Relaxed structures from a DFT study of these cases:
- a parallel bilayer of WSe2 in AbA BcB stacking; at +4% biaxial strain, sites lettered from the bottom, anions in capitals
- a parallel bilayer of WSe2 midway between AbA BcB and AbA CaC stacking; at +4% biaxial strain, sites lettered from the bottom, anions in capitals
- a parallel bilayer of WSe2 in AbA AbA stacking; at +4% biaxial strain, sites lettered from the bottom, anions in capitals
- a parallel bilayer of WSe2 sliding from AbA BcB to AbA CaC stacking; at +4% biaxial strain, sites lettered from the bottom, anions in capitals
- a parallel bilayer of WSe2 with its upper layer shifted 1/6 of the cell's long diagonal from AbA AbA stacking; at +4% biaxial strain, sites lettered from the bottom, anions in capitals
- a parallel bilayer of WSe2 with its upper layer shifted 5/12 of the cell's long diagonal from AbA AbA stacking; at +4% biaxial strain, sites lettered from the bottom, anions in capitals

They can include metastable forms, forms that only their symmetry keeps from distorting, and reference structures, such as a clean host or a free molecule. Many lattices were held, and may come from another functional.

A free-standing sheet (2 Se and 1 W atoms), relaxed in r2SCAN+rVV10:
3
Lattice="2.9751 -1.7176 0 2.9751 1.7176 0 0 0 18" pbc="T T F"
Se 0 0 7.378
W 1.983 0 9
Se 0 0 10.622

A free-standing sheet (4 Se and 2 W atoms), relaxed in r2SCAN+rVV10:
6
Lattice="2.9751 -1.7176 0 2.9751 1.7176 0 0 0 24" pbc="T T F"
Se 0 0 6.809
W 1.983 0 8.431
Se 0 0 10.054
Se 0 0 13.946
W 1.983 0 15.569
Se 0 0 17.191

A free-standing sheet (4 Se and 2 W atoms), relaxed in r2SCAN+rVV10 with the layers' lateral shift held:
6
Lattice="2.9751 -1.7176 0 2.9751 1.7176 0 0 0 24" pbc="T T F"
Se 0.003 0 6.951
W 1.984 0 8.573
Se 5.947 0 10.196
Se 0.995 0 13.804
W 2.975 0 15.427
Se 0.989 0 17.049

A free-standing sheet (4 Se and 2 W atoms), relaxed in r2SCAN+rVV10:
6
Lattice="2.9751 -1.7176 0 2.9751 1.7176 0 0 0 24" pbc="T T F"
Se 0 0 7.145
W 1.983 0 8.767
Se 0 0 10.39
Se 1.983 0 13.61
W 3.967 0 15.232
Se 1.983 0 16.855

A free-standing sheet (4 Se and 2 W atoms), relaxed in r2SCAN+rVV10 with the layers' lateral shift held:
6
Lattice="2.9751 -1.7176 0 2.9751 1.7176 0 0 0 24" pbc="T T F"
Se 5.949 0 7.113
W 1.983 0 8.735
Se 0.001 0 10.358
Se 2.478 0 13.642
W 4.463 0 15.264
Se 2.48 0 16.887

A free-standing sheet (4 Se and 2 W atoms), relaxed in r2SCAN+rVV10 with the layers' lateral shift held:
6
Lattice="2.9751 -1.7176 0 2.9751 1.7176 0 0 0 24" pbc="T T F"
Se 0 0 7.091
W 1.984 0 8.713
Se 0 0 10.336
Se 2.975 0 13.664
W 4.959 0 15.287
Se 2.975 0 16.909

A free-standing sheet (2 Se and 1 W atoms), relaxed in r2SCAN+rVV10:
3
Lattice="2.9542 -1.7176 0 2.9542 1.7176 0 0 0 18" pbc="T T F"
Se 5.908 0 7.374
W 1.971 0 9
Se 5.908 0 10.626

A free-standing sheet (2 Se and 1 W atoms), relaxed in r2SCAN+rVV10:
3
Lattice="2.9959 -1.7176 0 2.9959 1.7176 0 0 0 18" pbc="T T F"
Se 0.001 0 7.382
W 1.996 0 9
Se 0.001 0 10.618

A free-standing sheet (2 Se and 1 W atoms), relaxed in rev-vdW-DF2:
3
Lattice="2.9713 -1.7155 0 2.9713 1.7155 0 0 0 18" pbc="T T F"
Se 0 0 7.361
W 1.981 0 9
Se 0 0 10.639

A free-standing sheet (4 Se and 2 W atoms), relaxed in rev-vdW-DF2:
6
Lattice="2.9713 -1.7155 0 2.9713 1.7155 0 0 0 24" pbc="T T F"
Se 0 0 6.823
W 1.981 0 8.463
Se 0 0 10.104
Se 0 0 13.896
W 1.981 0 15.537
Se 0 0 17.177

A free-standing sheet (4 Se and 2 W atoms), relaxed in rev-vdW-DF2 with the layers' lateral shift held:
6
Lattice="2.9713 -1.7155 0 2.9713 1.7155 0 0 0 24" pbc="T T F"
Se 0.003 0 6.957
W 1.981 0 8.597
Se 5.939 0 10.238
Se 0.994 0 13.762
W 2.971 0 15.403
Se 0.987 0 17.043

A free-standing sheet (4 Se and 2 W atoms), relaxed in rev-vdW-DF2:
6
Lattice="2.9713 -1.7155 0 2.9713 1.7155 0 0 0 24" pbc="T T F"
Se 0 0 7.161
W 1.981 0 8.801
Se 0 0 10.442
Se 1.981 0 13.559
W 3.962 0 15.199
Se 1.981 0 16.839

A free-standing sheet (4 Se and 2 W atoms), relaxed in rev-vdW-DF2 with the layers' lateral shift held:
6
Lattice="2.9713 -1.7155 0 2.9713 1.7155 0 0 0 24" pbc="T T F"
Se 5.941 0 7.127
W 1.981 0 8.766
Se 0.002 0 10.407
Se 2.474 0 13.593
W 4.457 0 15.234
Se 2.477 0 16.873

A free-standing sheet (4 Se and 2 W atoms), relaxed in rev-vdW-DF2 with the layers' lateral shift held:
6
Lattice="2.9713 -1.7155 0 2.9713 1.7155 0 0 0 24" pbc="T T F"
Se 0 0 7.099
W 1.981 0 8.738
Se 0 0 10.379
Se 2.971 0 13.621
W 4.952 0 15.262
Se 2.971 0 16.901

A free-standing sheet (2 Se and 1 W atoms), relaxed in rev-vdW-DF2:
3
Lattice="2.9505 -1.7155 0 2.9505 1.7155 0 0 0 18" pbc="T T F"
Se 5.9 0 7.357
W 1.969 0 9
Se 5.9 0 10.643

A free-standing sheet (2 Se and 1 W atoms), relaxed in rev-vdW-DF2:
3
Lattice="2.9921 -1.7155 0 2.9921 1.7155 0 0 0 18" pbc="T T F"
Se 0.001 0 7.365
W 1.993 0 9
Se 0.001 0 10.635

A free-standing sheet (2 Se and 1 W atoms), relaxed in optB86b-vdW:
3
Lattice="2.9692 -1.7143 0 2.9692 1.7143 0 0 0 18" pbc="T T F"
Se 0 0 7.36
W 1.979 0 9
Se 0 0 10.64

A free-standing sheet (4 Se and 2 W atoms), relaxed in optB86b-vdW:
6
Lattice="2.9692 -1.7143 0 2.9692 1.7143 0 0 0 24" pbc="T T F"
Se 0 0 6.819
W 1.979 0 8.46
Se 0 0 10.101
Se 0 0 13.899
W 1.979 0 15.54
Se 0 0 17.181

A free-standing sheet (4 Se and 2 W atoms), relaxed in optB86b-vdW with the layers' lateral shift held:
6
Lattice="2.9692 -1.7143 0 2.9692 1.7143 0 0 0 24" pbc="T T F"
Se 0.003 0 6.951
W 1.98 0 8.591
Se 5.935 0 10.233
Se 0.993 0 13.767
W 2.969 0 15.408
Se 0.987 0 17.049

A free-standing sheet (4 Se and 2 W atoms), relaxed in optB86b-vdW:
6
Lattice="2.9692 -1.7143 0 2.9692 1.7143 0 0 0 24" pbc="T T F"
Se 0 0 7.154
W 1.979 0 8.794
Se 0 0 10.436
Se 1.979 0 13.565
W 3.959 0 15.205
Se 1.979 0 16.846

A free-standing sheet (4 Se and 2 W atoms), relaxed in optB86b-vdW with the layers' lateral shift held:
6
Lattice="2.9692 -1.7143 0 2.9692 1.7143 0 0 0 24" pbc="T T F"
Se 5.936 0 7.119
W 1.979 0 8.759
Se 0.002 0 10.401
Se 2.473 0 13.6
W 4.454 0 15.241
Se 2.476 0 16.881

A free-standing sheet (4 Se and 2 W atoms), relaxed in optB86b-vdW with the layers' lateral shift held:
6
Lattice="2.9692 -1.7143 0 2.9692 1.7143 0 0 0 24" pbc="T T F"
Se 0 0 7.092
W 1.98 0 8.732
Se 0 0 10.373
Se 2.969 0 13.627
W 4.949 0 15.268
Se 2.969 0 16.908

A free-standing sheet (2 Se and 1 W atoms), relaxed in optB86b-vdW:
3
Lattice="2.9484 -1.7143 0 2.9484 1.7143 0 0 0 18" pbc="T T F"
Se 5.896 0 7.356
W 1.967 0 9
Se 5.896 0 10.644

A free-standing sheet (2 Se and 1 W atoms), relaxed in optB86b-vdW:
3
Lattice="2.99 -1.7143 0 2.99 1.7143 0 0 0 18" pbc="T T F"
Se 0.001 0 7.364
W 1.992 0 9
Se 0.001 0 10.636

A free-standing sheet (2 Se and 1 W atoms), relaxed in LDA:
3
Lattice="2.9294 -1.6913 0 2.9294 1.6913 0 0 0 18" pbc="T T F"
Se 0 0 7.378
W 1.953 0 9
Se 0 0 10.622

A free-standing sheet (4 Se and 2 W atoms), relaxed in LDA:
6
Lattice="2.9294 -1.6913 0 2.9294 1.6913 0 0 0 24" pbc="T T F"
Se 0 0 6.854
W 1.953 0 8.476
Se 0 0 10.1
Se 0 0 13.9
W 1.953 0 15.524
Se 0 0 17.146

A free-standing sheet (4 Se and 2 W atoms), relaxed in LDA with the layers' lateral shift held:
6
Lattice="2.9294 -1.6913 0 2.9294 1.6913 0 0 0 24" pbc="T T F"
Se 0.003 0 7.009
W 1.953 0 8.631
Se 5.856 0 10.255
Se 0.979 0 13.745
W 2.929 0 15.369
Se 0.974 0 16.991

A free-standing sheet (4 Se and 2 W atoms), relaxed in LDA:
6
Lattice="2.9294 -1.6913 0 2.9294 1.6913 0 0 0 24" pbc="T T F"
Se 0 0 7.255
W 1.953 0 8.877
Se 0 0 10.502
Se 1.953 0 13.499
W 3.906 0 15.122
Se 1.953 0 16.745

A free-standing sheet (4 Se and 2 W atoms), relaxed in LDA with the layers' lateral shift held:
6
Lattice="2.9294 -1.6913 0 2.9294 1.6913 0 0 0 24" pbc="T T F"
Se 5.857 0 7.214
W 1.953 0 8.836
Se 0.002 0 10.461
Se 2.44 0 13.54
W 4.394 0 15.163
Se 2.442 0 16.786

A free-standing sheet (4 Se and 2 W atoms), relaxed in LDA with the layers' lateral shift held:
6
Lattice="2.9294 -1.6913 0 2.9294 1.6913 0 0 0 24" pbc="T T F"
Se 0 0 7.181
W 1.953 0 8.804
Se 0 0 10.428
Se 2.93 0 13.572
W 4.882 0 15.196
Se 2.929 0 16.819

A free-standing sheet (2 Se and 1 W atoms), relaxed in LDA:
3
Lattice="2.9089 -1.6913 0 2.9089 1.6913 0 0 0 18" pbc="T T F"
Se 5.817 0 7.374
W 1.941 0 9
Se 5.817 0 10.626

A free-standing sheet (2 Se and 1 W atoms), relaxed in LDA:
3
Lattice="2.9499 -1.6913 0 2.9499 1.6913 0 0 0 18" pbc="T T F"
Se 0.001 0 7.382
W 1.965 0 9
Se 0.001 0 10.618

A free-standing sheet (4 Se and 2 W atoms), relaxed in r2SCAN+rVV10 with the layers' lateral shift held:
6
Lattice="2.9751 -1.7176 0 2.9751 1.7176 0 0 0 24" pbc="T T F"
Se 2.975 1.714 7.029
W 1.983 -0.001 8.652
Se 2.975 -1.713 10.274
Se 2.975 0.425 13.726
W 4.959 0.43 15.348
Se 2.975 0.433 16.971
